Relaxed surfaces of Sc2Ni4Ga3 (Cmce)

Miller indices refer to the conventional cell with roughly a = 5.2 Å, b = 14.5 Å, c = 7.0 Å. A slab's termination, or an adsorbate's site, needn't be the most stable one. Unless it was free, the lattice is the bulk crystal's, which may come from another functional.

A (151) slab (30 Ga, 40 Ni and 20 Sc atoms), relaxed in r2SCAN:
90
Lattice="8.5955 0 0 -0.9175 12.5684 0 0 0 26.0013" pbc="T T F"
Ga 7.223 7.981 7.588
Ga 2.811 8.35 7.819
Ni 6.713 0.227 7.856
Ni 3.856 3.213 8.125
Ni 3.198 5.932 8.144
Ga 0.263 0.971 8.18
Sc 1.623 11.294 8.173
Sc 1.452 3.843 8.28
Ni 7.693 5.688 8.291
Ga 4.548 0.916 8.366
Ga 5.475 6.268 8.396
Sc 6.46 3.286 8.597
Ni 5.014 8.685 8.634
Ni 0.538 8.915 8.64
Sc 6.957 10.595 8.63
Ni 4.176 11.147 8.652
Ga 1.132 6.628 8.95
Ni 2.388 1.446 9.045
Ga 4.035 4.638 9.911
Ni 2.707 9.573 9.859
Ni 0.203 2.341 10.176
Ni -0.038 12.359 10.243
Sc 6.799 0.399 10.34
Ga -0.251 4.732 10.313
Ni 4.68 2.297 10.444
Sc 7.13 7.872 10.443
Ga 4.876 10.064 10.649
Sc 3.895 7.29 10.786
Ga 0.591 10.138 10.769
Ni 6.09 5.366 10.888
Ga 2.422 2.91 10.995
Ni 1.956 5.355 10.973
Ni 1.209 7.866 11.009
Sc 2.579 12.397 10.966
Ga 6.782 3.064 11.408
Ni 6.998 10.71 11.461
Ga 0.884 1.226 12.201
Ni -0.297 6.19 12.184
Ga 5.306 1.333 12.616
Ni 4.792 11.511 12.569
Sc 4.176 4.482 12.708
Ni 5.484 8.985 12.664
Sc 2.83 9.563 12.809
Ni 0.65 11.531 12.813
Ga 1.845 6.75 13.001
Ga 6.142 6.75 13.001
Ni 3.039 1.968 13.188
Sc 0.86 3.936 13.192
Ni 6.8 4.514 13.337
Sc -0.487 9.017 13.293
Ni 7.492 1.988 13.432
Ga 6.978 12.166 13.386
Ni 3.986 7.31 13.818
Ga 2.806 12.273 13.8
Ni 5.286 2.789 14.541
Ga 5.503 10.435 14.593
Sc 1.11 1.102 15.035
Ni 2.481 5.633 14.992
Ni 1.733 8.144 15.028
Ga 1.267 10.589 15.006
Ni 6.195 8.133 15.113
Ga 3.099 3.361 15.233
Sc -0.206 6.209 15.215
Ga 7.409 3.435 15.353
Sc 5.155 5.627 15.558
Ni 7.605 11.202 15.557
Sc 6.403 0.532 15.662
Ga 3.941 8.767 15.689
Ni 3.728 1.14 15.758
Ni 3.486 11.158 15.825
Ni 0.983 3.926 16.142
Ga -0.346 8.861 16.09
Ni 1.301 12.053 16.956
Ga 2.557 6.871 17.052
Ni 8.109 2.352 17.35
Sc 5.328 2.904 17.372
Ni 3.151 4.584 17.361
Ni 7.271 4.814 17.367
Sc 5.825 10.213 17.404
Ga 0.059 0.015 17.635
Ga 6.81 7.232 17.606
Ni 4.592 7.811 17.71
Sc 2.238 9.656 17.721
Sc 2.066 2.205 17.829
Ga 3.426 12.529 17.822
Ni 0.491 7.567 17.858
Ni -0.167 10.286 17.877
Ni 6.49 0.704 18.145
Ga 0.878 5.149 18.182
Ga 5.062 5.518 18.414

A (221) slab (30 Ga, 40 Ni and 20 Sc atoms), relaxed in r2SCAN with the first 32 atoms held:
90
Lattice="7.6502 0 0 -1.7253 14.6068 0 0 0 25.9248" pbc="T T F"
Ga 3.658 1.606 10.999
Sc 5.396 7.72 10.953
Ga 2.795 8.909 10.999
Ni 1.458 10.913 11.235
Ga 0 0 11.625
Ni 4.467 3.694 12.016
Ga 3.129 5.698 12.252
Sc 0.529 6.887 12.298
Ga 2.267 13.001 12.252
Ni 2.32 0.189 12.436
Ni 0.52 2.139 12.516
Ni -0.343 9.442 12.516
Sc 4.533 10.611 12.503
Ga 6.787 4.053 12.767
Ni 5.405 5.966 13.018
Sc -0.334 12.101 13.031
Ni 4.542 13.27 13.018
Ni 3.604 7.916 13.098
Sc 5.396 1.218 13.236
Ga 2.795 2.407 13.282
Ga 1.933 9.711 13.282
Ni 1.458 4.411 13.518
Ga 5.925 8.105 13.909
Ni 2.742 11.799 14.299
Ga 2.267 6.499 14.535
Ga 1.404 13.803 14.535
Sc 0.529 0.385 14.581
Ni 0.595 8.294 14.719
Ni -0.343 2.94 14.799
Sc 4.533 4.109 14.786
Ni -1.205 10.244 14.799
Ga 5.062 12.158 15.05
Ga 4.863 4.173 7.624
Ni 6.226 2.26 7.748
Ni -0.149 12.853 7.741
Sc 2.207 5.48 7.909
Sc 6.509 8.751 8.11
Ni 2.211 0.508 8.189
Ga 0.898 2.579 8.176
Ni 2.112 13.263 8.187
Ni 1.436 8.013 8.284
Ga 5.678 11.589 8.311
Ga 3.748 8.075 8.398
Ga 4.551 0.85 8.525
Ni 7.11 4.42 8.521
Sc 1.644 10.463 8.534
Ni 5.365 6.328 8.608
Sc 5.531 14.489 8.659
Ni 3.163 2.839 8.879
Ga 0.01 6.497 9.448
Ni 4.445 10.095 9.631
Ga 3.268 12.18 9.909
Ga 4.006 4.88 9.966
Sc 0.506 13.338 10.097
Sc 6.25 2.533 10.223
Ni 2.364 6.702 10.208
Ni 1.354 1.413 10.278
Ni 0.455 8.685 10.329
Ga -0.893 10.58 10.518
Sc 1.412 3.996 10.745
Ni 6.237 5.188 10.78
Ni 5.42 12.491 10.759
Ni 3.609 14.427 10.762
Ni 3.722 14.061 15.207
Ni 3.577 1.409 15.347
Sc -0.338 5.609 15.308
Ni 4.569 6.702 15.258
Sc 3.662 9.317 15.452
Ga 1.001 10.561 15.482
Ga 1.92 3.23 15.56
Ni -0.296 12.575 15.942
Ga 5.961 1.584 16.152
Ni 2.761 5.282 16.64
Ni 0.608 1.783 16.933
Sc 6.385 8.385 16.89
Ni 6.452 3.711 17.021
Ga 1.368 7.288 16.97
Ni 5.49 11.055 17.05
Sc 2.543 12.285 16.994
Ga 2.211 0.018 17.135
Ni 4.525 0.118 17.298
Ga 5.035 5.579 17.357
Ni 3.673 7.608 17.36
Sc 5.432 13.773 17.423
Ni 1.789 9.519 17.486
Sc 3.715 2.662 17.621
Ni -0.296 5.878 17.774
Ga 1.055 3.959 17.903
Ga -0.023 11.003 17.886
Ga 3.984 9.804 18.199

A (011) slab (24 Ga, 32 Ni and 16 Sc atoms), relaxed in r2SCAN:
72
Lattice="5.1379 0 0 0 15.9746 0 0 0 26.6109" pbc="T T F"
Sc 2.569 0.967 7.508
Ni 1.354 14.375 7.623
Ni 3.784 14.375 7.623
Ni 0 1.78 7.74
Ni 0 10.113 7.991
Ga 1.323 12.106 8.338
Ga 3.815 12.106 8.338
Ga 1.268 3.632 8.42
Ga 3.87 3.632 8.42
Ga 0 7.815 8.58
Sc 2.569 9.477 8.788
Ga 0 15.756 8.929
Sc 2.569 6.1 9.01
Ni 0 5.486 9.535
Ni 1.317 1.552 9.814
Ni 3.821 1.552 9.814
Ni 0 13.531 9.844
Sc 2.569 14.734 9.807
Sc 0 10.586 10.487
Ni 2.569 11.665 10.537
Ni 2.569 3.774 10.575
Ni 1.288 7.769 10.595
Ni 3.85 7.769 10.595
Sc 0 3.041 11.638
Ga 1.277 5.6 11.632
Ga 3.86 5.6 11.632
Ga 2.569 1.518 11.792
Ga 2.569 9.42 11.755
Ga 1.292 13.251 11.873
Ga 3.846 13.251 11.873
Sc 0 15.82 11.899
Ni 2.569 15.174 12.713
Ni 2.569 7.206 12.94
Sc 0 8.376 12.906
Ni 1.297 11.078 12.866
Ni 3.841 11.078 12.866
Ni 1.272 1.368 13.745
Ni 3.866 1.368 13.745
Sc 2.569 4.07 13.705
Ni 0 5.24 13.671
Ni 0 13.246 13.898
Sc 2.569 12.6 14.712
Ga 1.277 15.169 14.738
Ga 3.861 15.169 14.738
Ga 0 10.928 14.819
Ga 0 3.026 14.856
Ga 1.291 6.846 14.979
Ga 3.846 6.846 14.979
Sc 2.569 9.405 14.973
Ni 1.281 4.677 16.016
Ni 3.857 4.677 16.016
Ni 0 8.672 16.036
Ni 0 0.781 16.073
Sc 2.569 1.86 16.124
Ni 1.252 10.894 16.797
Ni 3.886 10.894 16.797
Sc 0 13.687 16.804
Ni 2.569 14.889 16.767
Ni 2.569 6.96 17.076
Sc 0 6.346 17.601
Ga 2.569 12.665 17.682
Sc 0 2.969 17.823
Ga 2.569 4.631 18.031
Ga 1.301 8.814 18.191
Ga 3.837 8.814 18.191
Ga 1.246 0.34 18.273
Ga 3.892 0.34 18.273
Ni 2.569 2.333 18.62
Ni 2.569 10.666 18.871
Ni 1.215 14.045 18.988
Ni 3.923 14.045 18.988
Sc 0 11.479 19.103

A (101) slab (30 Ga, 40 Ni and 20 Sc atoms), relaxed in r2SCAN:
90
Lattice="8.5955 0 0 0 14.4119 0 0 0 23.8743" pbc="T T F"
Sc 5.512 1.732 7.596
Ga 8.022 3.372 7.551
Ga 3.593 3.82 7.578
Ga 7.891 10.592 7.578
Ga 3.724 11.04 7.551
Sc 1.214 12.68 7.596
Ni 7.873 0.998 7.935
Ni 1.397 4.786 7.9
Ga 5.766 7.11 7.871
Ga 1.468 7.302 7.871
Ni 5.695 9.626 7.9
Ni 3.575 13.414 7.935
Ni 5.775 4.666 7.981
Ni 3.602 6.142 8
Ni 7.9 8.27 8
Ni 1.477 9.746 7.981
Sc 1.934 1.489 8.209
Sc 6.232 12.922 8.209
Sc 8.04 5.724 9.421
Sc 3.742 8.687 9.421
Ni 4.236 2.495 9.749
Ni 8.534 11.917 9.749
Ga 4.268 0.013 9.919
Ni 6.413 0.981 9.922
Ni 0.122 2.477 9.929
Ga 6.498 3.385 9.857
Ga 2.207 3.806 9.863
Ni 2.057 6.217 9.917
Ni 6.355 8.195 9.917
Ga 6.504 10.605 9.863
Ga 2.2 11.027 9.857
Ni 4.42 11.935 9.929
Ni 2.116 13.431 9.922
Ga 8.566 14.399 9.919
Sc 4.758 5.724 10.276
Sc 0.46 8.688 10.276
Sc 2.264 1.509 11.573
Sc 6.562 12.903 11.573
Ni 6.987 4.72 11.841
Ni 2.689 9.692 11.841
Ni 4.911 1.037 11.937
Ga 4.911 3.402 11.937
Ga 0.613 3.822 11.937
Ni 0.613 6.226 11.937
Ga 2.762 7.206 11.937
Ga 7.06 7.206 11.937
Ni 4.911 8.186 11.937
Ga 4.911 10.59 11.937
Ga 0.613 11.01 11.937
Ni 0.613 13.375 11.937
Ni 2.835 4.72 12.033
Ni 7.133 9.692 12.033
Sc 7.558 1.509 12.301
Sc 3.26 12.903 12.301
Sc 5.064 5.724 13.598
Sc 0.766 8.688 13.598
Ni 1.105 2.477 13.945
Ni 5.402 11.935 13.945
Ga 5.554 0.013 13.955
Ni 3.409 0.981 13.953
Ga 3.324 3.385 14.017
Ga 7.615 3.806 14.012
Ni 7.765 6.217 13.957
Ni 3.467 8.195 13.957
Ga 3.318 10.605 14.012
Ga 7.622 11.027 14.017
Ni 7.707 13.431 13.953
Ga 1.256 14.399 13.955
Ni 5.586 2.495 14.125
Ni 1.288 11.917 14.125
Sc 1.782 5.724 14.453
Sc 6.08 8.687 14.453
Sc 7.888 1.489 15.665
Sc 3.59 12.922 15.665
Ni 1.949 0.998 15.939
Ni 4.047 4.666 15.893
Ni 6.22 6.142 15.874
Ni 1.922 8.27 15.874
Ni 8.345 9.746 15.893
Ni 6.247 13.414 15.939
Ni 8.425 4.786 15.974
Ga 4.056 7.11 16.003
Ga 8.354 7.302 16.003
Ni 4.127 9.626 15.974
Sc 4.31 1.732 16.278
Ga 1.8 3.372 16.323
Ga 6.229 3.82 16.296
Ga 1.931 10.592 16.296
Ga 6.098 11.04 16.323
Sc 0.012 12.68 16.278

A (111) slab (18 Ga, 24 Ni and 12 Sc atoms), relaxed in r2SCAN with the first 21 atoms held:
54
Lattice="7.6502 0 0 -1.7253 8.4206 0 0 0 26.5558" pbc="T T F"
Ni 4.542 7.511 11.185
Sc 4.533 4.812 11.41
Sc -0.334 6.39 11.514
Ni -0.343 3.691 11.74
Sc 0.529 1.172 12.222
Ga 1.933 4.157 12.404
Ga 3.129 0.015 12.501
Ni 3.604 2.38 12.714
Ni 2.742 6.443 12.817
Ni 5.405 0.481 13.165
Ga 5.925 2.781 13.443
Ga 5.062 6.992 13.443
Ni 6.445 5.082 13.72
Ni -0.268 7.541 14.068
Ni 0.595 3.183 14.171
Ga 1.07 5.548 14.384
Ga 2.267 1.406 14.481
Sc 3.671 4.391 14.663
Ni 4.542 1.872 15.145
Sc 2.808 7.593 15.371
Sc 7.316 0.751 15.475
Sc 6.506 1.836 7.793
Sc 1.931 3.372 7.797
Ni 1.438 1.06 8.021
Ga 3.782 1.213 8.142
Ga 3.234 5.732 8.326
Sc 0.543 6.969 8.371
Ni 4.434 3.666 8.827
Ni 3.683 8.039 8.83
Ni 5.352 6.114 9.285
Ga -0.87 4.291 9.392
Ga -1.672 8.39 9.587
Ni 0.428 2.364 9.809
Ni 1.465 4.735 10.012
Ni 2.4 0.37 10.236
Ga 2.795 2.716 10.397
Ga 2.319 6.953 10.506
Sc 5.329 1.54 10.705
Ni 5.574 6.431 15.679
Sc 6.414 3.921 16.24
Ga 0.187 6.998 16.327
Ga 1.408 2.79 16.607
Ni 1.849 5.146 16.573
Ni 2.81 0.816 16.834
Ni 3.708 3.242 16.995
Ga 4.184 5.558 17.398
Ga 5.046 1.299 17.466
Ni 4.756 7.878 17.598
Ni -0.367 1.937 17.926
Ni -1.141 6.104 17.999
Ga 1.038 0.064 18.363
Sc 1.874 6.87 18.494
Ga 0.218 4.278 18.683
Ni 2.526 4.411 18.733

A (021) slab (36 Ga, 48 Ni and 24 Sc atoms), relaxed in r2SCAN:
108
Lattice="5.1379 0 0 0 19.9409 0 0 0 29.8407" pbc="T T F"
Ga 2.569 17.324 7.569
Sc 0 15.982 8.29
Ni 2.569 11.418 8.433
Sc 2.569 0.529 8.499
Ni 0 1.513 8.48
Sc 2.569 6.042 8.501
Sc 0 10.526 8.484
Ga 1.286 13.37 8.506
Ga 3.852 13.37 8.506
Ga 1.277 3.471 8.556
Ga 3.861 3.471 8.556
Ni 2.569 15.405 9.075
Ni 0 5.487 9.232
Ni 1.185 7.976 9.398
Ni 3.952 7.976 9.398
Ni 1.271 18.032 9.377
Ni 3.867 18.032 9.377
Ga 2.569 9.767 10.1
Ga 0 19.848 10.195
Ni 1.315 1.886 10.501
Ni 3.823 1.886 10.501
Ni 1.265 11.78 10.473
Ni 3.873 11.78 10.473
Ni 0 14.164 10.51
Ni 2.569 4.237 10.585
Ga 1.287 16.241 10.972
Ga 3.851 16.241 10.972
Ga 1.279 6.302 11.112
Ga 3.859 6.302 11.112
Sc 0 9.246 11.464
Sc 2.569 19.218 11.469
Sc 2.569 13.811 11.76
Ni 0 18.092 11.849
Sc 0 3.856 11.853
Ni 2.569 8.159 11.922
Ga 0 12.464 12.344
Ga 2.569 2.463 12.414
Sc 2.569 10.864 12.936
Sc 0 0.904 13.016
Ni 2.569 16.513 13.05
Ni 0 6.539 13.172
Sc 0 15.438 13.406
Sc 2.569 5.452 13.529
Ga 1.271 8.493 13.941
Ga 3.867 8.493 13.941
Ni 0 10.602 13.916
Ga 1.292 18.424 13.886
Ga 3.846 18.424 13.886
Ni 2.569 0.582 13.986
Ni 1.296 12.826 14.297
Ni 3.842 12.826 14.297
Ni 1.28 2.874 14.365
Ni 3.858 2.874 14.365
Ga 2.569 14.737 14.86
Ga 0 4.759 14.981
Ni 1.273 6.669 15.543
Ni 3.865 6.669 15.543
Ni 1.289 16.622 15.476
Ni 3.849 16.622 15.476
Ni 2.569 8.894 15.925
Ga 1.298 11.003 15.899
Ga 3.84 11.003 15.899
Ni 0 18.914 15.855
Ga 1.277 1.071 15.955
Ga 3.861 1.071 15.955
Sc 0 14.043 16.312
Sc 2.569 4.057 16.435
Ni 2.569 12.956 16.669
Ni 0 2.983 16.791
Sc 2.569 18.592 16.824
Sc 0 8.631 16.905
Ga 0 17.033 17.427
Ga 2.569 7.031 17.497
Ni 0 11.337 17.919
Ni 2.569 1.404 17.992
Sc 2.569 15.64 17.987
Sc 0 5.684 18.081
Sc 0 0.278 18.372
Sc 2.569 10.25 18.377
Ga 1.29 13.194 18.729
Ga 3.848 13.194 18.729
Ga 1.282 3.255 18.869
Ga 3.856 3.255 18.869
Ni 2.569 5.332 19.331
Ni 0 15.259 19.255
Ni 1.254 17.61 19.339
Ni 3.884 17.61 19.339
Ni 1.304 7.716 19.367
Ni 3.834 7.716 19.367
Ga 2.569 19.588 19.645
Ga 0 9.729 19.741
Ni 1.383 11.52 20.443
Ni 3.754 11.52 20.443
Ni 1.298 1.464 20.464
Ni 3.84 1.464 20.464
Ni 2.569 14.008 20.609
Ni 0 4.091 20.766
Ga 1.283 6.126 21.335
Ga 3.855 6.126 21.335
Sc 0 13.453 21.339
Ga 1.292 16.025 21.285
Ga 3.846 16.025 21.285
Sc 0 18.966 21.342
Ni 0 8.077 21.408
Sc 2.569 8.969 21.357
Ni 2.569 17.983 21.361
Sc 2.569 3.514 21.551
Ga 0 2.171 22.272

A (113) slab (30 Ga, 40 Ni and 20 Sc atoms), relaxed in r2SCAN:
90
Lattice="7.6502 0 0 2.4741 16.071 0 0 0 24.9847" pbc="T T F"
Ga 7.214 14.45 7.59
Ga 2.494 6.093 7.824
Ni 4.886 14.231 7.83
Sc 6.505 0.771 7.933
Ni 2.168 11.059 8.076
Ni 4.606 2.608 8.244
Sc 6.3 9.701 8.238
Ga 6.639 3.717 8.341
Ni 4.294 7.51 8.292
Ga 4.41 11.929 8.36
Ga 1.614 8.793 8.461
Ni 1.239 0 8.622
Ga 3.604 0.422 8.598
Ni 1.222 4.372 8.665
Sc 9.631 13.701 8.714
Ni 6.683 12.46 8.764
Sc 7.501 6.598 9.155
Ni 3.818 9.736 9.206
Ni 0.418 2.178 9.579
Ga 2.722 2.842 9.654
Sc 4.541 5.251 9.727
Ga 8.291 10.993 9.815
Ni 7.844 15.336 9.979
Ni 2.61 7.344 10.119
Sc 4.717 14.149 10.244
Ni 2.897 11.845 10.269
Ga 5.101 8.089 10.393
Ga 7.653 0.048 10.575
Sc 5.274 1.984 10.628
Ni 7.233 4.385 10.554
Ni 7.534 8.829 10.561
Ni 2.384 0.789 10.858
Ga 1.917 5.042 10.858
Ga 7.373 13.212 10.983
Sc 5.673 10.941 11.107
Ni 9.621 13.952 11.377
Ni 6.414 6.517 11.598
Sc 2.813 9.516 11.733
Ga 8.701 7.219 11.947
Ni 3.538 3.636 11.98
Ga 6.483 15.421 12.028
Sc 0.519 2.427 12.213
Ni 8.642 11.575 12.186
Ni 6.229 0.048 12.402
Ga 5.925 4.372 12.492
Ga 3.337 12.408 12.492
Ni 5.621 8.696 12.583
Sc 3.68 6.317 12.772
Ni 5.682 13.241 12.799
Ga 3.148 1.525 13.038
Ni 8.312 5.108 13.004
Ga 7.841 9.394 12.956
Sc 3.861 15.3 13.252
Ni 5.436 2.227 13.387
Ni 4.703 10.863 13.608
Sc 8.651 13.875 13.878
Ga 6.951 11.604 14.001
Ga 2.282 3.702 14.127
Ni 1.816 7.955 14.126
Ni 4.617 4.359 14.431
Sc 6.576 6.76 14.357
Ga 4.197 8.696 14.409
Ni 6.789 15.986 14.423
Ga 6.748 0.655 14.592
Sc 1.957 10.666 14.74
Ni 3.777 12.97 14.716
Ni 1.589 1.4 14.866
Ni 6.48 9.479 15.006
Ga 6.033 13.822 15.17
Sc 7.308 3.494 15.258
Ga 1.478 5.902 15.33
Ni 3.781 6.567 15.405
Sc 4.348 2.146 15.829
Ni 2.855 15.079 15.779
Ni 7.64 12.355 16.221
Ni 2.978 4.372 16.319
Sc 4.693 11.114 16.271
Ga 8.246 8.322 16.387
Ni 2.96 8.744 16.363
Ga 5.06 16.022 16.524
Ga 5.211 5.027 16.644
Ga 2.263 12.886 16.625
Ni 7.556 1.234 16.693
Ni 7.243 6.136 16.741
Sc 8.024 15.114 16.747
Ni 4.505 13.756 16.908
Sc 5.345 7.973 17.051
Ga 1.706 2.651 17.161
Ni 1.788 10.585 17.154
Ga 7.11 10.366 17.395

A (150) slab (30 Ga, 40 Ni and 20 Sc atoms), relaxed in r2SCAN:
90
Lattice="6.8909 0 0 0 14.728 0 0 0 26.9428" pbc="T T F"
Ga 5.11 12.938 7.707
Ga 1.452 13.685 7.808
Ga 3.375 5.475 7.923
Sc 4.133 2.425 7.979
Ni 1.993 3.636 8.023
Sc 3.23 8.505 8.17
Ni 5.192 6.905 8.338
Ni 3.588 14.521 8.354
Ni 6.873 8.603 8.535
Ni 3.028 11.921 8.48
Ga 5.225 10.581 8.711
Ni 1.692 1.343 8.793
Ga 1.267 10.491 8.824
Ga 0.038 3.06 9.144
Sc 0.627 6.017 9.071
Sc 6.179 0.259 9.243
Ni 5.181 4.679 9.332
Ni 6.883 12.391 9.311
Ni 3.298 6.726 10.081
Ni 1.814 13.935 10.147
Ga 5.252 8.314 10.202
Sc 2.841 3.927 10.399
Ga 1.562 8.464 10.431
Ga 3.406 0.933 10.457
Ni 3.503 9.983 10.505
Sc 4.241 12.746 10.467
Ni 5.173 2.482 10.596
Ni 1.76 11.653 11.042
Ni 0.108 4.337 11.248
Ga 5.21 5.998 11.357
Sc 6.296 10.514 11.596
Sc 0.681 1.605 11.66
Ga 0.111 13.361 11.665
Ga 1.636 6.196 11.782
Ni 5.228 0.264 11.896
Ni 6.758 7.812 12.028
Ni 3.359 2.109 12.559
Ga 5.128 3.762 12.636
Ni 1.699 9.573 12.569
Sc 4.049 8.266 12.735
Ga 3.401 11.173 12.784
Sc 2.834 14.156 12.937
Ga 1.779 3.91 13
Ni 3.544 5.58 13.139
Ni 5.177 12.743 13.076
Ni 0.099 14.585 13.803
Ga 5.224 1.527 13.942
Ni 1.732 7.421 13.867
Sc 6.279 6.009 14.006
Ga 6.846 8.991 14.159
Sc 0.604 11.898 14.208
Ga 1.682 1.674 14.306
Ni 6.804 3.327 14.384
Ni 5.145 10.592 14.374
Ni 3.312 12.352 14.915
Ni 1.782 5.172 15.046
Ga 5.081 13.968 15.161
Sc 4.127 3.831 15.283
Ga 3.556 6.804 15.278
Sc 2.85 9.65 15.347
Ga 1.765 14.167 15.586
Ni 3.553 1.099 15.694
Ni 5.205 8.511 15.901
Ni 1.728 2.954 16.347
Ni 0.057 10.181 16.438
Sc 6.287 1.509 16.543
Ga 6.851 4.503 16.486
Sc 0.796 7.419 16.476
Ga 5.008 11.7 16.511
Ga 1.806 11.85 16.741
Ni 5.259 6.229 16.796
Ni 6.743 13.439 16.862
Ni 1.736 0.757 17.611
Ni 3.438 7.773 17.631
Sc 2.734 5.177 17.7
Ga 3.483 2.376 17.799
Sc 4.072 14.147 17.872
Ni 5.138 4.094 18.15
Ga 4.713 9.673 18.119
Ga 1.78 9.583 18.232
Ni 3.427 11.562 18.408
Ni 6.474 8.244 18.463
Ni 0.143 5.643 18.589
Ni 1.746 13.259 18.605
Sc 6.676 11.66 18.773
Ni 5.439 1.801 18.92
Sc 0.688 3.012 18.963
Ga 6.821 14.689 19.02
Ga 4.898 6.479 19.135
Ga 1.665 7.227 19.235

A (031) slab (36 Ga, 48 Ni and 24 Sc atoms), relaxed in r2SCAN:
108
Lattice="5.1379 0 0 0 25.2004 0 0 0 26.9735" pbc="T T F"
Sc 0 4.081 7.99
Ga 1.262 14.467 8.206
Ga 3.876 14.467 8.206
Sc 0 17.096 8.291
Ga 1.299 1.554 8.514
Ga 3.839 1.554 8.514
Ni 1.375 6.148 8.531
Ni 3.763 6.148 8.531
Ga 0 20.817 8.454
Ga 0 8.16 8.559
Ni 2.569 12.406 8.695
Ni 2.569 3.687 8.775
Ni 2.569 24.802 8.823
Ni 1.251 10.209 8.88
Ni 3.887 10.209 8.88
Ni 2.569 16.403 8.922
Sc 0 23.882 9.01
Sc 2.569 19.494 9.362
Sc 0 12.4 9.764
Sc 2.569 8.007 9.973
Ni 1.315 21.687 10.245
Ni 3.823 21.687 10.245
Ni 0 2.694 10.344
Ni 0 15.282 10.338
Ni 0 19.369 10.298
Ga 1.288 4.831 10.481
Ga 3.85 4.831 10.481
Ni 0 6.888 10.619
Ga 2.569 11.042 10.643
Ni 1.255 0.4 10.729
Ni 3.883 0.4 10.729
Ga 1.279 17.32 10.742
Ga 3.859 17.32 10.742
Sc 2.569 14.223 10.814
Ga 2.569 23.607 10.855
Sc 0 9.694 11.33
Sc 2.569 2.575 11.664
Ga 1.288 20.246 12.177
Ga 3.85 20.246 12.177
Sc 0 23.196 12.22
Ni 2.569 5.387 12.436
Ni 1.268 11.898 12.387
Ni 3.87 11.898 12.387
Ga 0 13.904 12.405
Ga 0 1.316 12.492
Ga 1.293 7.463 12.595
Ga 3.844 7.463 12.595
Ni 2.569 9.553 12.565
Ni 2.569 18.193 12.555
Ni 1.286 15.867 12.666
Ni 3.852 15.867 12.666
Ni 2.569 22.211 12.843
Sc 0 4.395 12.99
Sc 2.569 25.139 13.388
Sc 0 18.077 13.586
Sc 2.569 13.62 13.984
Ni 0 21.006 14.131
Ni 1.283 2.149 14.307
Ni 3.854 2.149 14.307
Ni 0 8.463 14.409
Ga 1.276 10.552 14.379
Ga 3.862 10.552 14.379
Ni 0 25.024 14.419
Ni 0 12.629 14.537
Ga 2.569 16.7 14.482
Ga 2.569 4.112 14.568
Ni 1.301 6.118 14.586
Ni 3.837 6.118 14.586
Sc 2.569 20.02 14.753
Ga 1.281 22.97 14.796
Ga 3.857 22.97 14.796
Sc 0 15.44 15.31
Sc 2.569 8.322 15.644
Ga 0 19.609 16.118
Ga 1.29 0.696 16.231
Ga 3.848 0.696 16.231
Sc 0 3.793 16.16
Ni 1.314 17.616 16.245
Ni 3.824 17.616 16.245
Ga 0 6.974 16.33
Ni 2.569 11.127 16.355
Ga 1.281 13.185 16.492
Ga 3.857 13.185 16.492
Ni 2.569 2.733 16.635
Ni 2.569 15.321 16.629
Ni 1.254 21.529 16.729
Ni 3.884 21.529 16.729
Ni 2.569 23.847 16.676
Sc 0 10.008 17.001
Sc 2.569 5.615 17.209
Sc 0 23.723 17.612
Sc 2.569 19.334 17.964
Ni 0 1.613 18.051
Ni 1.318 7.806 18.093
Ni 3.82 7.806 18.093
Ni 0 14.329 18.199
Ni 0 18.414 18.151
Ni 0 5.61 18.278
Ga 2.569 9.856 18.414
Ni 1.194 11.868 18.442
Ni 3.944 11.868 18.442
Ga 1.27 16.462 18.459
Ga 3.868 16.462 18.459
Ga 2.569 22.399 18.52
Sc 2.569 0.92 18.683
Ga 1.307 3.548 18.768
Ga 3.831 3.548 18.768
Sc 2.569 13.935 18.984

A (021) slab (18 Ga, 24 Ni and 12 Sc atoms), relaxed in r2SCAN with the first 21 atoms held:
54
Lattice="5.1379 0 0 -2.569 9.9704 0 0 0 29.2648" pbc="T T F"
Ga 0 2.827 11.854
Sc 2.569 1.333 12.43
Ni 2.569 6.926 12.577
Sc 0 5.85 12.878
Ga -1.284 8.874 13.222
Ga 1.284 8.874 13.222
Ni 0 0.984 13.492
Ni 1.284 3.287 13.797
Ni 3.853 3.287 13.797
Ga 2.569 5.208 14.344
Ni -1.284 7.129 14.891
Ni 1.284 7.129 14.891
Ni 0 9.432 15.197
Ga 1.284 1.541 15.467
Ga 3.853 1.541 15.467
Sc 0 4.566 15.811
Ni 2.569 3.49 16.112
Sc 2.569 9.083 16.259
Ga 0 7.589 16.835
Sc 2.569 6.096 17.41
Ni 0 1.718 17.557
Sc 0 1.123 7.9
Ni 2.569 2.05 7.876
Sc 0 6.554 7.918
Ga 1.293 3.994 7.989
Ga 3.845 3.994 7.989
Ni 2.569 6.025 8.602
Ni -1.394 8.458 8.831
Ni 1.394 8.458 8.831
Ga 2.569 0.318 9.441
Ni 1.263 2.318 9.913
Ni 3.875 2.318 9.913
Ni 0 4.673 10.031
Ga -1.294 6.745 10.516
Ga 1.294 6.745 10.516
Sc 2.569 9.788 10.832
Ni 0 8.655 11.187
Sc 2.569 4.283 11.259
Sc 2.569 0.619 17.836
Ga 1.289 3.656 18.219
Ga 3.849 3.656 18.219
Ni 0 5.733 18.658
Ni -1.251 8.036 18.792
Ni 1.251 8.036 18.792
Ga 0 0.016 19.174
Ni 1.286 1.877 19.866
Ni 3.852 1.877 19.866
Ni 2.569 4.406 20.155
Ga -1.278 6.434 20.72
Ga 1.278 6.434 20.72
Ni 2.569 8.363 20.84
Sc 0 9.341 20.812
Sc 0 3.855 20.931
Ga 2.569 2.534 21.703
